Relaxed structures: GaTe

In GaTe, every Ga atom was replaced by Al, Fe or Zn. Each began in the structure of GaTe, and the atoms and the lattice relaxed within its symmetry.

GaTe (Fm-3m), relaxed in rVV10 (VASP):
{"group": "Fm-3m", "cell": {"a": 6.005}, "sites": [["Ga", "4a", 0, 0, 0], ["Te", "4b", 0, 0, 0.5]]}

GaTe (Fm-3m), relaxed in MS2 (GPAW):
{"group": "Fm-3m", "cell": {"a": 5.779}, "sites": [["Ga", "4a", 0, 0, 0], ["Te", "4b", 0, 0, 0.5]]}

GaTe (Fm-3m), relaxed in AM05 (SIESTA):
{"group": "Fm-3m", "cell": {"a": 5.854}, "sites": [["Ga", "4a", 0, 0, 0], ["Te", "4b", 0, 0, 0.5]]}

AlTe (Fm-3m), relaxed in rVV10 (VASP):
{"group": "Fm-3m", "cell": {"a": 5.951}, "sites": [["Al", "4a", 0, 0, 0], ["Te", "4b", 0, 0, 0.5]]}

AlTe (Fm-3m), relaxed in MS2 (GPAW):
{"group": "Fm-3m", "cell": {"a": 5.765}, "sites": [["Al", "4a", 0, 0, 0], ["Te", "4b", 0, 0, 0.5]]}

AlTe (Fm-3m), relaxed in AM05 (SIESTA):
{"group": "Fm-3m", "cell": {"a": 5.817}, "sites": [["Al", "4a", 0, 0, 0], ["Te", "4b", 0, 0, 0.5]]}

FeTe (Fm-3m), spin-polarized, not the ground state, unstable to distortion according to a learned potential, relaxed in r2SCAN (our DFT code):
{"group": "Fm-3m", "cell": {"a": 5.601}, "sites": [["Fe", "4a", 0, 0, 0], ["Te", "4b", 0, 0, 0.5]]}

FeTe (Fm-3m), spin-polarized, not the ground state, unstable to distortion according to a learned potential, relaxed in rVV10 (VASP):
{"group": "Fm-3m", "cell": {"a": 5.545}, "sites": [["Fe", "4a", 0, 0, 0], ["Te", "4b", 0, 0, 0.5]]}

FeTe (Fm-3m), spin-polarized, not the ground state, unstable to distortion according to a learned potential, relaxed in OFR2 (VASP):
{"group": "Fm-3m", "cell": {"a": 5.425}, "sites": [["Fe", "4a", 0, 0, 0], ["Te", "4b", 0, 0, 0.5]]}

FeTe (Fm-3m), spin-polarized, not the ground state, unstable to distortion according to a learned potential, relaxed in MS2 (GPAW):
{"group": "Fm-3m", "cell": {"a": 5.407}, "sites": [["Fe", "4a", 0, 0, 0], ["Te", "4b", 0, 0, 0.5]]}

FeTe (Fm-3m), spin-polarized, not the ground state, unstable to distortion according to a learned potential, relaxed in AM05 (SIESTA):
{"group": "Fm-3m", "cell": {"a": 5.404}, "sites": [["Fe", "4a", 0, 0, 0], ["Te", "4b", 0, 0, 0.5]]}

ZnTe (Fm-3m), unstable to distortion according to a learned potential, relaxed in rVV10 (VASP):
{"group": "Fm-3m", "cell": {"a": 5.843}, "sites": [["Te", "4b", 0, 0, 0.5], ["Zn", "4a", 0, 0, 0]]}

ZnTe (Fm-3m), unstable to distortion according to a learned potential, relaxed in OFR2 (VASP):
{"group": "Fm-3m", "cell": {"a": 5.665}, "sites": [["Te", "4b", 0, 0, 0.5], ["Zn", "4a", 0, 0, 0]]}

ZnTe (Fm-3m), unstable to distortion according to a learned potential, relaxed in MS2 (GPAW):
{"group": "Fm-3m", "cell": {"a": 5.637}, "sites": [["Te", "4b", 0, 0, 0.5], ["Zn", "4a", 0, 0, 0]]}

ZnTe (Fm-3m), unstable to distortion according to a learned potential, relaxed in AM05 (SIESTA):
{"group": "Fm-3m", "cell": {"a": 5.696}, "sites": [["Te", "4b", 0, 0, 0.5], ["Zn", "4a", 0, 0, 0]]}

AlTe (Fm-3m), held on the lattice of GaTe, relaxed in r2SCAN (our DFT code):
{"group": "Fm-3m", "cell": {"a": 5.86}, "sites": [["Al", "4a", 0, 0, 0], ["Te", "4b", 0, 0, 0.5]]}

AlTe (Fm-3m), held on the lattice of GaTe, relaxed in PBEsol (GPAW):
{"group": "Fm-3m", "cell": {"a": 5.796}, "sites": [["Al", "4a", 0, 0, 0], ["Te", "4b", 0, 0, 0.5]]}

AlTe (Fm-3m), held on the lattice of GaTe, relaxed in rVV10 (VASP):
{"group": "Fm-3m", "cell": {"a": 6.005}, "sites": [["Al", "4a", 0, 0, 0], ["Te", "4b", 0, 0, 0.5]]}

AlTe (Fm-3m), held on the lattice of GaTe, relaxed in OFR2 (VASP):
{"group": "Fm-3m", "cell": {"a": 5.79}, "sites": [["Al", "4a", 0, 0, 0], ["Te", "4b", 0, 0, 0.5]]}

AlTe (Fm-3m), held on the lattice of GaTe, relaxed in MS2 (GPAW):
{"group": "Fm-3m", "cell": {"a": 5.779}, "sites": [["Al", "4a", 0, 0, 0], ["Te", "4b", 0, 0, 0.5]]}

AlTe (Fm-3m), held on the lattice of GaTe, relaxed in HSE06 (our DFT code):
{"group": "Fm-3m", "cell": {"a": 5.858}, "sites": [["Al", "4a", 0, 0, 0], ["Te", "4b", 0, 0, 0.5]]}

AlTe (Fm-3m), held on the lattice of GaTe, relaxed in AM05 (SIESTA):
{"group": "Fm-3m", "cell": {"a": 5.855}, "sites": [["Al", "4a", 0, 0, 0], ["Te", "4b", 0, 0, 0.5]]}
